Relaxed structures from a DFT study of these cases:
- MoO2Cl2 adsorbed on a full inhibitor layer of butanethiol (bound by BuSH → C4H9S* + ½ H2; 6.1 per nm²) on bare Co(0001)
- the reaction [C4H9S]* + MoO2Cl2 → Cl* + [C4H9S]MoO2Cl at a full inhibitor layer of butanethiol (bound by BuSH → C4H9S* + ½ H2; 6.1 per nm²) on bare Co(0001)
- the reaction MoO2Cl2 → MoOCl2* + O* at a full inhibitor layer of butanethiol (bound by BuSH → C4H9S* + ½ H2; 6.1 per nm²) on bare Co(0001)
- MoO2Cl2 adsorbed on a full inhibitor layer of butanethiol (bound by BuSH → C4H9S* + ½ H2; 6.1 per nm²), less one molecule per cell, on bare Co(0001)
- the reaction [C4H9S]* + MoO2Cl2 → Cl* + [C4H9S]MoO2Cl* at a full inhibitor layer of butanethiol (bound by BuSH → C4H9S* + ½ H2; 6.1 per nm²), less one molecule per cell, on bare Co(0001)

They can include metastable forms and reference structures, such as a clean host or a free molecule. Learned potentials proposed many of the starting structures, and made any amorphous part.

A slab (C36Cl2Co112H81MoO2S9, net moment 201 μB), relaxed in r2SCAN+rVV10 with the first 56 atoms held:
243
Lattice="13.0347 0 0 -6.5174 11.2884 0 0 0 30" pbc="T T F"
Co 3.724 0.537 6
Co 10.242 0.537 6
Co -0.466 1.344 6
Co 6.052 1.344 6
Co 1.862 2.15 6
Co 8.38 2.15 6
Co 4.19 2.957 6
Co 10.707 2.957 6
Co 0 3.763 6
Co 6.517 3.763 6
Co 2.328 4.569 6
Co 8.845 4.569 6
Co -1.862 5.375 6
Co 4.655 5.375 6
Co 0.465 6.182 6
Co 6.983 6.182 6
Co -3.724 6.988 6
Co 2.793 6.988 6
Co -1.397 7.794 6
Co 5.121 7.794 6
Co 0.931 8.601 6
Co 7.448 8.601 6
Co -3.259 9.407 6
Co 3.259 9.407 6
Co -0.931 10.213 6
Co 5.586 10.213 6
Co -5.121 11.02 6
Co 1.397 11.02 6
Co 5.121 0.269 8.001
Co 11.638 0.269 8.001
Co 0.931 1.075 8.001
Co 7.448 1.075 8.001
Co 3.259 1.881 8.001
Co 9.776 1.881 8.001
Co -0.931 2.688 8.001
Co 5.586 2.688 8.001
Co 1.397 3.494 8.001
Co 7.914 3.494 8.001
Co 3.724 4.3 8.001
Co 10.242 4.3 8.001
Co -0.465 5.107 8.001
Co 6.052 5.107 8.001
Co 1.862 5.913 8.001
Co 8.38 5.913 8.001
Co -2.328 6.719 8.001
Co 4.19 6.719 8.001
Co 0 7.526 8.001
Co 6.517 7.526 8.001
Co -4.19 8.332 8.001
Co 2.328 8.332 8.001
Co -1.862 9.138 8.001
Co 4.655 9.138 8.001
Co 0.466 9.945 8.001
Co 6.983 9.945 8.001
Co -3.724 10.751 8.001
Co 2.793 10.751 8.001
Co 6.059 1.347 10.049
Co 6.531 3.771 10.046
Co 5.123 7.801 10.037
Co 3.735 0.548 10.089
Co 10.257 0.533 10.059
Co -0.457 1.339 10.09
Co 1.879 2.15 10.066
Co 8.404 2.16 10.061
Co 4.193 2.976 10.071
Co 10.726 2.962 10.069
Co 0.001 3.767 10.059
Co 2.329 4.577 10.075
Co 8.851 4.58 10.065
Co -1.87 5.38 10.084
Co 4.662 5.384 10.059
Co 0.466 6.187 10.056
Co 6.984 6.193 10.073
Co -3.726 6.998 10.054
Co 2.784 6.998 10.067
Co -1.408 7.806 10.07
Co 0.916 8.603 10.06
Co 7.45 8.605 10.065
Co -3.256 9.402 10.07
Co 3.262 9.411 10.066
Co -0.927 10.232 10.066
Co 5.605 10.204 10.072
Co -5.111 11.024 10.063
Co 1.412 11.009 10.059
Co 7.472 1.074 11.929
Co 11.629 0.242 12.038
Co 5.175 0.294 12.039
Co 1.002 1.074 12.024
Co 9.839 1.846 12.013
Co 3.29 1.918 12.048
Co -0.92 2.693 12.026
Co 5.611 2.683 11.99
Co 1.384 3.478 12.004
Co 7.893 3.492 12.007
Co 3.735 4.32 12.013
Co 10.19 4.267 12.048
Co -0.448 5.104 11.993
Co 6.053 5.077 11.98
Co 1.846 5.924 12.028
Co 8.407 5.945 12.023
Co -2.367 6.727 12.01
Co 4.169 6.724 11.998
Co -0.052 7.511 12.02
Co 6.492 7.538 12.01
Co -4.23 8.347 12.027
Co 2.292 8.33 11.971
Co 4.619 9.097 11.999
Co -1.807 9.214 12.034
Co 0.475 9.922 12.03
Co 7.02 9.988 12.025
Co -3.707 10.762 12.006
Co 2.792 10.766 12.041
S 4.693 1.696 13.806
S 0.441 2.372 13.777
S 9.213 3.017 13.778
S 3.184 5.738 13.789
S 7.044 6.274 13.765
S -1.04 6.366 13.757
S -3.226 9.271 13.809
S 5.637 9.898 13.799
S 1.754 9.95 13.844
H 2.928 0.145 14.882
H 5.091 3.792 14.938
H 3.088 7.799 15.033
H 4.047 11.217 15.042
H 7.889 0.693 15.097
H 6.476 2.697 15.086
H 2.208 3.333 15.101
H -1.943 3.786 15.075
H 0.745 4.335 15.119
H -0.726 8.347 15.073
H -4.934 10.299 15.127
C -3.846 10.404 15.141
H -0.062 10.928 15.103
H 12.206 0.601 15.154
C 5.388 2.765 15.166
C 1.123 3.314 15.223
C 3.603 6.851 15.217
H 4.68 7.027 15.158
H 0.669 7.249 15.195
C -0.422 7.309 15.227
C 1.024 10.952 15.231
C 5.099 10.972 15.211
C 10.014 3.803 15.253
H 9.68 4.844 15.26
C 7.657 7.016 15.347
H 8.743 7.08 15.253
H 7.249 8.03 15.373
H -2.143 10.115 16.413
H 1.075 1.63 16.549
H 10.015 2.039 16.477
C 4.871 2.285 16.507
H 3.779 2.377 16.528
H -0.4 2.58 16.545
C 0.694 2.658 16.52
H 8.525 2.963 16.55
C 9.617 3.061 16.516
H 7.641 5.19 16.485
H -0.757 5.65 16.547
H 2.11 5.99 16.497
H 6.131 6.069 16.521
C 3.186 6.196 16.519
C 7.218 6.199 16.545
C -1.004 6.717 16.495
H -2.099 6.773 16.452
H 4.698 9.321 16.526
H 6.365 9.853 16.536
C -3.231 9.976 16.461
C 5.33 10.215 16.509
H 5.089 1.217 16.618
H 3.675 5.219 16.606
H -3.395 8.902 16.611
H 1.187 9.303 16.588
C 1.465 10.362 16.557
H 2.557 10.39 16.623
H 2.924 0.517 17.542
H 6.567 2.991 17.626
H 5.234 4.115 17.585
H 10.559 0.14 17.737
H 12.228 0.659 17.724
H 7.622 0.857 17.709
C 5.474 3.051 17.68
H 2.263 3.543 17.701
H -1.848 3.879 17.745
H 0.763 4.435 17.732
C 3.517 7.043 17.744
H 4.59 7.27 17.749
H 3.006 8.01 17.667
H -0.789 8.477 17.711
H -4.883 10.626 17.677
C -3.792 10.735 17.659
H -0.235 11.014 17.695
C 1.176 3.42 17.751
C 10.098 3.765 17.782
H 9.694 4.783 17.802
C -0.506 7.419 17.753
H 0.591 7.397 17.765
C 0.858 11.078 17.759
C 5.073 11.06 17.754
C 7.617 6.858 17.863
H 8.708 6.969 17.902
H 7.209 7.876 17.895
C 4.998 2.53 19.028
C 3.132 6.357 19.049
H -2.143 6.806 19.039
C -1.051 6.79 19.026
C -3.204 10.236 18.97
C 5.325 10.291 19.045
H -2.117 10.356 18.989
H 1.211 1.725 19.108
H 10.161 2.037 19.096
H 3.909 2.59 19.115
C 0.794 2.734 19.056
H 8.617 2.886 19.104
C 9.701 3.028 19.054
H 7.574 5.072 19.094
H 3.636 5.391 19.148
H -0.744 5.744 19.117
H 6.049 5.959 19.057
C 7.136 6.072 19.075
H 2.056 6.171 19.096
H -3.419 9.173 19.108
H 4.686 9.406 19.11
H 6.362 9.951 19.113
C 1.323 10.501 19.089
H 5.278 1.483 19.166
H -0.291 2.648 19.156
H 1.065 9.442 19.17
H 2.407 10.587 19.198
H -3.613 10.765 19.831
H 5.429 3.103 19.852
H 1.162 3.292 19.92
H 10.002 3.584 19.943
H 3.404 6.964 19.914
H -0.705 7.318 19.916
H 5.128 10.909 19.923
H 0.863 11.019 19.932
H 7.406 6.576 20.002
O -3.309 6.336 21.376
O -4.933 8.582 21.405
Cl -1.786 9.134 22.091
Mo -3.633 7.801 22.158
Cl -4.103 7.432 24.345

A slab (C36Cl2Co112H81MoO2S9, net moment 200.9 μB), relaxed in r2SCAN+rVV10 with the first 56 atoms held:
243
Lattice="13.0347 0 0 -6.5174 11.2884 0 0 0 30" pbc="T T F"
Co 3.724 0.537 6
Co 10.242 0.537 6
Co -0.466 1.344 6
Co 6.052 1.344 6
Co 1.862 2.15 6
Co 8.38 2.15 6
Co 4.19 2.957 6
Co 10.707 2.957 6
Co 0 3.763 6
Co 6.517 3.763 6
Co 2.328 4.569 6
Co 8.845 4.569 6
Co -1.862 5.375 6
Co 4.655 5.375 6
Co 0.465 6.182 6
Co 6.983 6.182 6
Co -3.724 6.988 6
Co 2.793 6.988 6
Co -1.397 7.794 6
Co 5.121 7.794 6
Co 0.931 8.601 6
Co 7.448 8.601 6
Co -3.259 9.407 6
Co 3.259 9.407 6
Co -0.931 10.213 6
Co 5.586 10.213 6
Co -5.121 11.02 6
Co 1.397 11.02 6
Co 5.121 0.269 8.001
Co 11.638 0.269 8.001
Co 0.931 1.075 8.001
Co 7.448 1.075 8.001
Co 3.259 1.881 8.001
Co 9.776 1.881 8.001
Co -0.931 2.688 8.001
Co 5.586 2.688 8.001
Co 1.397 3.494 8.001
Co 7.914 3.494 8.001
Co 3.724 4.3 8.001
Co 10.242 4.3 8.001
Co -0.465 5.107 8.001
Co 6.052 5.107 8.001
Co 1.862 5.913 8.001
Co 8.38 5.913 8.001
Co -2.328 6.719 8.001
Co 4.19 6.719 8.001
Co 0 7.526 8.001
Co 6.517 7.526 8.001
Co -4.19 8.332 8.001
Co 2.328 8.332 8.001
Co -1.862 9.138 8.001
Co 4.655 9.138 8.001
Co 0.466 9.945 8.001
Co 6.983 9.945 8.001
Co -3.724 10.751 8.001
Co 2.793 10.751 8.001
Co 10.731 2.951 10.047
Co 6.531 3.769 10.045
Co 8.841 4.583 10.047
Co 5.122 7.801 10.041
Co 3.735 0.547 10.087
Co 10.254 0.532 10.063
Co -0.454 1.34 10.091
Co 6.062 1.35 10.054
Co 1.879 2.15 10.066
Co 8.409 2.166 10.065
Co 4.195 2.974 10.074
Co 0.004 3.769 10.058
Co 2.33 4.575 10.076
Co -1.869 5.385 10.073
Co 4.663 5.383 10.06
Co 0.468 6.191 10.06
Co 6.987 6.196 10.076
Co -3.725 7.002 10.053
Co 2.786 6.999 10.067
Co -1.405 7.808 10.075
Co 0.918 8.602 10.059
Co 7.448 8.605 10.068
Co -3.258 9.402 10.069
Co 3.26 9.413 10.072
Co -0.929 10.23 10.062
Co 5.602 10.201 10.066
Co -5.113 11.022 10.065
Co 1.414 11.017 10.061
Co 7.471 1.082 11.936
Co 10.219 4.285 11.947
Co 5.177 0.289 12.033
Co 11.617 0.254 12.029
Co 1.004 1.071 12.024
Co 3.288 1.915 12.048
Co 9.836 1.883 12.025
Co -0.93 2.697 12.025
Co 5.613 2.688 11.994
Co 1.384 3.474 12.006
Co 7.935 3.5 12.032
Co 3.74 4.318 12.02
Co -0.438 5.102 11.993
Co 6.064 5.061 11.981
Co 1.846 5.922 12.025
Co 8.413 5.935 12.016
Co -2.366 6.731 12.015
Co 4.167 6.722 11.995
Co -0.053 7.513 12.029
Co 6.493 7.533 12.017
Co -4.234 8.345 12.026
Co 2.287 8.328 11.988
Co 4.618 9.095 12
Co -1.809 9.213 12.031
Co 0.478 9.924 12.019
Co 7.013 9.987 12.026
Co -3.71 10.758 12.006
Co 2.787 10.77 12.042
S 4.69 1.68 13.796
S 0.423 2.361 13.77
S 3.183 5.742 13.786
S 7.057 6.239 13.753
S -1.053 6.337 13.762
S -3.235 9.275 13.811
S 1.774 9.876 13.831
S 5.635 9.882 13.8
S 8.861 2.61 13.876
H 2.95 0.119 14.937
H 10.847 3.603 14.872
H 4.989 3.75 14.989
H 4.046 11.23 15.023
H 7.616 0.529 15.081
H 6.415 2.702 15.123
H 2.197 3.314 15.089
C 9.786 3.612 15.139
H 0.734 4.317 15.115
H 9.418 4.639 15.076
H 3.098 7.784 15.054
H -0.743 8.309 15.092
H -4.953 10.31 15.115
H -0.166 10.567 15.099
H 12.219 0.573 15.168
C 5.324 2.73 15.194
C 1.112 3.296 15.215
C 3.608 6.833 15.227
H 4.686 7.005 15.168
H 0.665 7.223 15.191
C -0.426 7.273 15.23
C -3.863 10.38 15.162
C 0.904 10.75 15.225
C 5.089 10.958 15.208
H 8.738 7.006 15.281
C 7.649 6.956 15.355
H 7.252 7.975 15.381
H 1.066 1.607 16.534
H 9.942 1.97 16.509
C 4.814 2.192 16.515
H 3.719 2.252 16.535
H -0.409 2.558 16.533
C 0.684 2.635 16.509
C 9.523 2.983 16.498
H 7.601 5.123 16.481
H -0.752 5.588 16.512
H 2.114 5.957 16.494
H 6.091 6.003 16.484
C 7.177 6.132 16.535
C 3.189 6.165 16.522
H -2.095 6.709 16.451
C -1 6.655 16.488
H 4.618 9.318 16.514
H 6.303 9.791 16.54
C -3.299 9.898 16.486
H -2.207 9.999 16.47
C 5.281 10.189 16.506
H 5.063 1.128 16.594
H 8.44 2.861 16.627
H 3.68 5.188 16.601
H -3.505 8.828 16.607
H 1.274 9.169 16.624
C 1.432 10.249 16.554
H 2.515 10.404 16.596
H 2.893 0.428 17.598
H -1.881 3.906 17.569
H 5.139 4.002 17.638
H 9.655 4.797 17.65
H 10.542 0.146 17.738
H 12.223 0.622 17.722
H 7.456 0.732 17.671
C 5.392 2.939 17.712
H 6.487 2.895 17.668
C 1.168 3.392 17.742
H 2.257 3.502 17.698
C 10.071 3.784 17.675
H 0.767 4.411 17.72
H 3.003 7.968 17.685
H -0.779 8.387 17.744
H -4.955 10.58 17.681
C -3.861 10.652 17.688
H -0.312 10.793 17.686
C 0.773 10.939 17.744
C 3.516 7.002 17.755
H 4.587 7.232 17.765
C -0.497 7.328 17.76
H 0.599 7.304 17.769
C 5.046 11.039 17.751
C 7.543 6.782 17.869
H 8.632 6.897 17.936
H 7.128 7.798 17.898
C 4.91 2.382 19.044
C 0.77 2.713 19.046
C 9.755 3.13 19.014
H 5.953 5.859 19.016
H -2.133 6.692 19.034
C -1.042 6.67 19.018
C -3.316 10.11 19.002
H -2.226 10.182 19.039
C 5.281 10.262 19.04
H 1.171 1.696 19.099
H 10.251 2.16 19.106
H 3.821 2.441 19.128
H -0.317 2.645 19.138
H 8.68 2.955 19.119
H 7.486 4.985 19.079
H 3.624 5.336 19.145
H -0.74 5.621 19.082
C 7.038 5.981 19.06
H 2.05 6.124 19.099
C 3.126 6.305 19.054
H -3.577 9.055 19.125
H 4.613 9.399 19.111
H 6.307 9.887 19.095
C 1.285 10.425 19.083
H 5.188 1.33 19.152
H 1.108 9.351 19.186
H 2.36 10.595 19.185
H 5.339 2.93 19.884
H 1.142 3.264 19.911
H 10.068 3.758 19.851
H 3.401 6.903 19.925
H -0.693 7.175 19.92
H -3.712 10.652 19.862
H 0.79 10.923 19.919
H 5.114 10.886 19.92
H 7.283 6.471 20.001
O -3.442 6.336 21.16
Cl 7.572 8.784 21.86
Cl -1.803 9.007 22.087
Mo -3.572 7.587 22.296
O -3.629 6.949 23.853

A slab (C36Co112H81S9, net moment 200.6 μB), relaxed in r2SCAN+rVV10 with the first 56 atoms held:
238
Lattice="13.0347 0 0 -6.5174 11.2884 0 0 0 27.5" pbc="T T F"
Co 3.724 0.537 6
Co 10.242 0.537 6
Co -0.466 1.344 6
Co 6.052 1.344 6
Co 1.862 2.15 6
Co 8.38 2.15 6
Co 4.19 2.957 6
Co 10.707 2.957 6
Co 0 3.763 6
Co 6.517 3.763 6
Co 2.328 4.569 6
Co 8.845 4.569 6
Co -1.862 5.375 6
Co 4.655 5.375 6
Co 0.465 6.182 6
Co 6.983 6.182 6
Co -3.724 6.988 6
Co 2.793 6.988 6
Co -1.397 7.794 6
Co 5.121 7.794 6
Co 0.931 8.601 6
Co 7.448 8.601 6
Co -3.259 9.407 6
Co 3.259 9.407 6
Co -0.931 10.213 6
Co 5.586 10.213 6
Co -5.121 11.02 6
Co 1.397 11.02 6
Co 5.121 0.269 8.001
Co 11.638 0.269 8.001
Co 0.931 1.075 8.001
Co 7.448 1.075 8.001
Co 3.259 1.881 8.001
Co 9.776 1.881 8.001
Co -0.931 2.688 8.001
Co 5.586 2.688 8.001
Co 1.397 3.494 8.001
Co 7.914 3.494 8.001
Co 3.724 4.3 8.001
Co 10.242 4.3 8.001
Co -0.465 5.107 8.001
Co 6.052 5.107 8.001
Co 1.862 5.913 8.001
Co 8.38 5.913 8.001
Co -2.328 6.719 8.001
Co 4.19 6.719 8.001
Co 0 7.526 8.001
Co 6.517 7.526 8.001
Co -4.19 8.332 8.001
Co 2.328 8.332 8.001
Co -1.862 9.138 8.001
Co 4.655 9.138 8.001
Co 0.466 9.945 8.001
Co 6.983 9.945 8.001
Co -3.724 10.751 8.001
Co 2.793 10.751 8.001
Co 6.059 1.347 10.048
Co 6.531 3.77 10.043
Co 5.124 7.801 10.038
Co 3.735 0.548 10.089
Co 10.256 0.532 10.061
Co -0.457 1.339 10.088
Co 1.879 2.15 10.065
Co 8.405 2.16 10.06
Co 4.193 2.976 10.069
Co 10.726 2.962 10.068
Co 0 3.768 10.059
Co 2.327 4.577 10.075
Co 8.851 4.582 10.064
Co -1.87 5.381 10.086
Co 4.661 5.385 10.057
Co 0.467 6.187 10.057
Co 6.986 6.194 10.072
Co -3.725 6.998 10.058
Co 2.785 6.997 10.065
Co -1.408 7.806 10.072
Co 0.915 8.603 10.059
Co 7.449 8.605 10.068
Co -3.256 9.401 10.072
Co 3.262 9.412 10.064
Co -0.928 10.232 10.067
Co 5.604 10.203 10.07
Co -5.111 11.024 10.065
Co 1.412 11.008 10.06
Co 7.473 1.074 11.926
Co 11.629 0.242 12.029
Co 5.174 0.297 12.038
Co 1.002 1.073 12.022
Co 9.84 1.847 12.012
Co 3.289 1.919 12.046
Co -0.922 2.694 12.024
Co 5.611 2.683 11.988
Co 1.383 3.477 12.002
Co 7.893 3.493 12.003
Co 3.734 4.319 12.008
Co 10.188 4.265 12.043
Co -0.449 5.104 11.993
Co 6.049 5.078 11.97
Co 1.847 5.925 12.029
Co 8.403 5.946 12.026
Co -2.367 6.728 12.015
Co 4.17 6.721 11.997
Co -0.052 7.51 12.023
Co 6.493 7.533 12.014
Co -4.232 8.349 12.031
Co 2.293 8.329 11.963
Co 4.617 9.097 12
Co -1.807 9.217 12.035
Co 0.472 9.919 12.032
Co 7.015 9.988 12.027
Co -3.707 10.761 12.007
Co 2.79 10.764 12.042
S 4.686 1.703 13.813
S 0.432 2.368 13.779
S 9.188 2.996 13.783
S 3.182 5.74 13.796
S 7.047 6.267 13.779
S -1.041 6.366 13.766
S -3.215 9.262 13.821
S 5.647 9.858 13.808
S 1.742 9.964 13.854
H 2.929 0.151 14.869
H 5.107 3.817 14.913
H -1.958 3.822 15.042
H 3.082 7.814 15.026
H 4.035 11.207 14.997
H 12.188 0.61 15.099
H 7.902 0.718 15.103
H 6.484 2.713 15.068
H 2.206 3.349 15.082
H 0.741 4.348 15.099
H -0.73 8.358 15.071
H -4.927 10.301 15.126
C -3.839 10.411 15.137
H -0.066 10.978 15.102
C 5.396 2.79 15.151
C 1.121 3.328 15.207
C 10.001 3.818 15.231
H 9.647 4.852 15.237
C 3.602 6.869 15.211
H 4.678 7.05 15.151
H 8.74 7.125 15.246
C -0.43 7.32 15.233
H 0.661 7.258 15.213
C 1.02 10.983 15.233
C 5.089 10.977 15.175
C 7.655 7.049 15.342
H 7.236 8.06 15.353
H -2.122 6.785 16.436
H -2.138 10.157 16.419
H 1.076 1.65 16.54
H 10.038 2.055 16.452
C 4.882 2.332 16.501
H 3.791 2.438 16.526
H -0.398 2.601 16.533
C 0.695 2.678 16.509
H 8.541 2.964 16.547
C 9.631 3.072 16.5
H 7.649 5.239 16.509
H 2.115 6.01 16.499
C 3.19 6.22 16.518
C -1.028 6.735 16.5
H 4.702 9.351 16.524
H 6.361 9.905 16.53
C -3.225 10.006 16.466
C 5.322 10.254 16.492
H 5.087 1.263 16.622
H 3.681 5.243 16.606
H -0.777 5.67 16.561
H 6.146 6.132 16.564
C 7.235 6.253 16.56
H -3.378 8.933 16.63
H 1.149 9.33 16.587
C 1.448 10.383 16.559
H 2.541 10.387 16.62
H 2.935 0.558 17.531
H 6.59 3.025 17.609
H 5.272 4.166 17.565
H -4.89 10.688 17.647
H 10.532 0.187 17.692
H 12.195 0.722 17.681
H 7.641 0.884 17.712
C 5.499 3.1 17.666
C 1.178 3.441 17.739
H 2.265 3.566 17.687
H -1.826 3.885 17.723
H 0.764 4.456 17.719
C 3.518 7.068 17.744
H 3.007 8.034 17.663
H -0.827 8.506 17.702
C -3.798 10.78 17.651
H -0.233 11.063 17.709
C 5.049 11.116 17.719
C 10.12 3.774 17.763
H 9.718 4.793 17.785
H 8.768 7.046 17.843
H 4.589 7.295 17.756
C -0.552 7.448 17.761
H 0.543 7.418 17.798
C 0.861 11.109 17.764
C 7.677 6.934 17.852
H 7.271 7.953 17.877
C 5.019 2.592 19.019
C 0.801 2.757 19.046
C 9.726 3.034 19.035
C 3.123 6.381 19.046
C -1.123 6.839 19.036
H -2.216 6.879 19.035
C -3.247 10.286 18.982
H -2.156 10.366 19.009
C 5.302 10.37 19.023
H 1.221 1.749 19.096
H 10.17 2.036 19.063
H -0.284 2.666 19.147
H 3.932 2.668 19.107
H 8.641 2.91 19.098
H 7.647 5.16 19.099
H -0.835 5.789 19.135
H 2.049 6.174 19.073
C 7.246 6.176 19.1
H -3.502 9.235 19.143
H 4.676 9.476 19.092
H 6.344 10.046 19.093
C 1.33 10.525 19.09
H 5.285 1.54 19.156
H 3.64 5.423 19.159
H 6.156 6.098 19.154
H 1.063 9.468 19.169
H 2.416 10.598 19.191
H 5.461 3.16 19.84
H -3.642 10.86 19.822
H 1.169 3.318 19.909
H 10.052 3.573 19.928
H 3.365 6.995 19.916
H -0.772 7.369 19.924
H 0.882 11.048 19.939
H 5.091 10.996 19.893
H 7.59 6.672 20.011

A slab (C36Cl2Co112H81MoO2S9, net moment 201.6 μB), relaxed in r2SCAN+rVV10 with the first 56 atoms held:
243
Lattice="13.0347 0 0 -6.5174 11.2884 0 0 0 30" pbc="T T F"
Co 3.724 0.537 6
Co 10.242 0.537 6
Co -0.466 1.344 6
Co 6.052 1.344 6
Co 1.862 2.15 6
Co 8.38 2.15 6
Co 4.19 2.957 6
Co 10.707 2.957 6
Co 0 3.763 6
Co 6.517 3.763 6
Co 2.328 4.569 6
Co 8.845 4.569 6
Co -1.862 5.375 6
Co 4.655 5.375 6
Co 0.465 6.182 6
Co 6.983 6.182 6
Co -3.724 6.988 6
Co 2.793 6.988 6
Co -1.397 7.794 6
Co 5.121 7.794 6
Co 0.931 8.601 6
Co 7.448 8.601 6
Co -3.259 9.407 6
Co 3.259 9.407 6
Co -0.931 10.213 6
Co 5.586 10.213 6
Co -5.121 11.02 6
Co 1.397 11.02 6
Co 5.121 0.269 8.001
Co 11.638 0.269 8.001
Co 0.931 1.075 8.001
Co 7.448 1.075 8.001
Co 3.259 1.881 8.001
Co 9.776 1.881 8.001
Co -0.931 2.688 8.001
Co 5.586 2.688 8.001
Co 1.397 3.494 8.001
Co 7.914 3.494 8.001
Co 3.724 4.3 8.001
Co 10.242 4.3 8.001
Co -0.465 5.107 8.001
Co 6.052 5.107 8.001
Co 1.862 5.913 8.001
Co 8.38 5.913 8.001
Co -2.328 6.719 8.001
Co 4.19 6.719 8.001
Co 0 7.526 8.001
Co 6.517 7.526 8.001
Co -4.19 8.332 8.001
Co 2.328 8.332 8.001
Co -1.862 9.138 8.001
Co 4.655 9.138 8.001
Co 0.466 9.945 8.001
Co 6.983 9.945 8.001
Co -3.724 10.751 8.001
Co 2.793 10.751 8.001
Co 3.752 0.509 10.043
Co 10.261 0.564 10.024
Co 1.851 2.168 10.006
Co 4.225 2.993 10.024
Co 10.708 2.96 10.04
Co 2.362 4.587 10.031
Co 0.937 8.597 10.023
Co 7.439 8.612 10.041
Co 3.268 9.419 10.039
Co -0.938 10.206 10.046
Co 6.066 1.333 10.128
Co -0.453 1.361 10.057
Co -0.004 3.797 10.075
Co 6.547 3.776 10.089
Co 8.827 4.568 10.076
Co -1.84 5.383 10.08
Co 4.661 5.403 10.064
Co 0.469 6.168 10.086
Co 6.988 6.198 10.078
Co -3.728 6.987 10.051
Co 2.792 7.014 10.074
Co -1.402 7.799 10.053
Co 5.122 7.816 10.058
Co -3.276 9.408 10.083
Co 5.597 10.224 10.07
Co -5.108 11.038 10.08
Co 1.403 11.045 10.059
Co 8.372 2.159 10.16
Co 3.306 1.876 11.847
Co 1.44 3.539 11.931
Co 0.438 9.905 11.935
Co 11.688 0.282 12.013
Co 0.96 1.102 12.026
Co 9.863 1.858 12.011
Co -0.929 2.686 11.983
Co 3.741 4.31 12.007
Co 10.222 4.316 11.955
Co 6.02 5.115 11.977
Co 1.902 5.907 11.99
Co 8.388 5.939 12.047
Co -2.383 6.705 11.999
Co 4.187 6.767 12.029
Co -0.005 7.544 11.96
Co 6.488 7.534 12.02
Co -4.263 8.334 12
Co 2.328 8.418 12.012
Co -1.878 9.146 12.007
Co 4.642 9.161 12.002
Co 6.998 9.956 12.007
Co 2.865 10.795 11.95
Co 5.161 0.192 12.065
Co 5.588 2.671 12.064
Co -3.753 10.776 12.124
Co 7.483 1.077 12.209
Co 7.914 3.476 12.225
Co -0.438 5.126 12.242
O 2.454 1.145 13.414
S -1.031 6.799 13.74
S 1.57 10.69 13.679
S 9.652 3.268 13.795
S 0.286 3.503 13.799
S 7.007 6.255 13.796
S 2.689 7.137 13.798
S -3.42 9.241 13.848
S 5.668 10.232 13.814
O 5.033 0.046 14.095
Mo 4.253 1.607 14.058
S 6.594 2.422 14.119
Cl 3.851 4.123 14.289
H 11.327 0.807 15.097
H -1.751 4.476 15.063
H 4.43 8.164 15.091
H -0.954 8.745 15.107
H -4.301 11.159 15.059
H 0.054 0.692 15.201
H 1.823 4.621 15.21
H 4.46 6.391 15.238
H 8.411 7.549 15.197
C 12.16 0.121 15.262
H 8.907 0.878 15.347
C 10.251 4.209 15.272
H 9.658 5.129 15.277
C 7.386 7.203 15.344
C 3.82 7.274 15.258
C -0.608 7.723 15.283
H 0.485 7.714 15.309
H 6.715 8.064 15.311
C -4.18 10.109 15.302
C 0.787 4.331 15.37
H -5.168 9.667 15.392
C 2.155 11.098 15.367
H 7.723 4.01 15.484
H 5.978 4.238 15.496
H 0.186 5.231 15.45
H 3.084 10.532 15.458
C 6.772 3.502 15.597
H 6.786 0.036 16.374
Cl 3.618 1.825 16.386
H 1.18 2.485 16.375
H 0.895 9.692 16.388
H -2.393 10.43 16.433
H 10.77 2.535 16.495
C 10.096 3.395 16.541
H 2.234 6.574 16.529
H -2.31 7.125 16.455
C -1.217 7.114 16.53
C 3.004 7.353 16.538
H 4.63 10.006 16.55
C 1.187 10.741 16.475
H 9.091 2.981 16.582
C 0.657 3.424 16.572
H -0.938 6.063 16.618
C 7.235 6.446 16.647
H 2.477 8.312 16.575
C -3.356 9.927 16.559
C 5.525 10.637 16.565
H 7.919 5.596 16.676
H 6.226 6.042 16.736
H -3.144 8.868 16.717
H 6.371 9.952 16.654
H 5.95 1.888 16.751
H -0.39 3.176 16.757
C 6.634 2.72 16.899
H 7.587 2.282 17.201
H 2.084 0.206 17.554
H 2.325 4.289 17.6
H 11.127 0.904 17.721
H 5.159 4.057 17.67
H 8.552 7.738 17.739
H -1.045 8.898 17.72
C 12.001 0.252 17.792
H -0.157 0.906 17.788
C 1.269 4.08 17.806
C 10.347 4.194 17.818
H 9.789 5.136 17.77
H 4.322 6.194 17.772
C 3.858 7.186 17.792
C 7.53 7.361 17.833
C -0.756 7.845 17.786
H 0.339 7.83 17.816
H 4.679 7.911 17.777
H 6.876 8.235 17.768
C -4.075 10.49 17.785
C 1.852 10.986 17.828
H 8.765 0.719 17.855
H -1.634 4.476 17.88
H 2.728 10.332 17.911
C 6.079 3.582 18.029
H 0.788 5.052 17.982
H -4.957 9.886 17.997
H 6.78 4.383 18.263
H -2.296 11.141 18.821
H 6.544 0.081 18.924
H 1.674 2.262 18.904
C -3.186 10.539 19.018
C 0.932 10.769 19.02
H 5.031 2.017 19.089
C 1.153 3.212 19.051
H 8.886 3.182 19.065
C 9.951 3.432 19.076
H 2.252 6.603 19.128
H -2.395 7.193 19.058
C -1.302 7.239 19.072
C 3.054 7.344 19.076
H 2.594 8.333 19.136
H 0.628 9.725 19.105
H 4.552 10.11 19.14
C 5.428 10.763 19.101
H 10.509 2.496 19.166
H -0.934 6.22 19.219
C 7.361 6.721 19.204
H 6.313 10.135 19.229
C 5.773 2.792 19.292
H 0.107 2.99 19.282
H 8.033 5.869 19.337
H -2.855 9.54 19.311
H 6.34 6.366 19.357
H 6.668 2.309 19.69
H 1.591 3.702 19.923
H -1.005 7.828 19.943
H -3.708 10.981 19.87
H 11.895 0.149 19.959
H 10.147 4.022 19.974
H 3.684 7.216 19.959
H 7.587 7.443 19.992
H 1.424 11.05 19.954
H 5.372 3.442 20.073
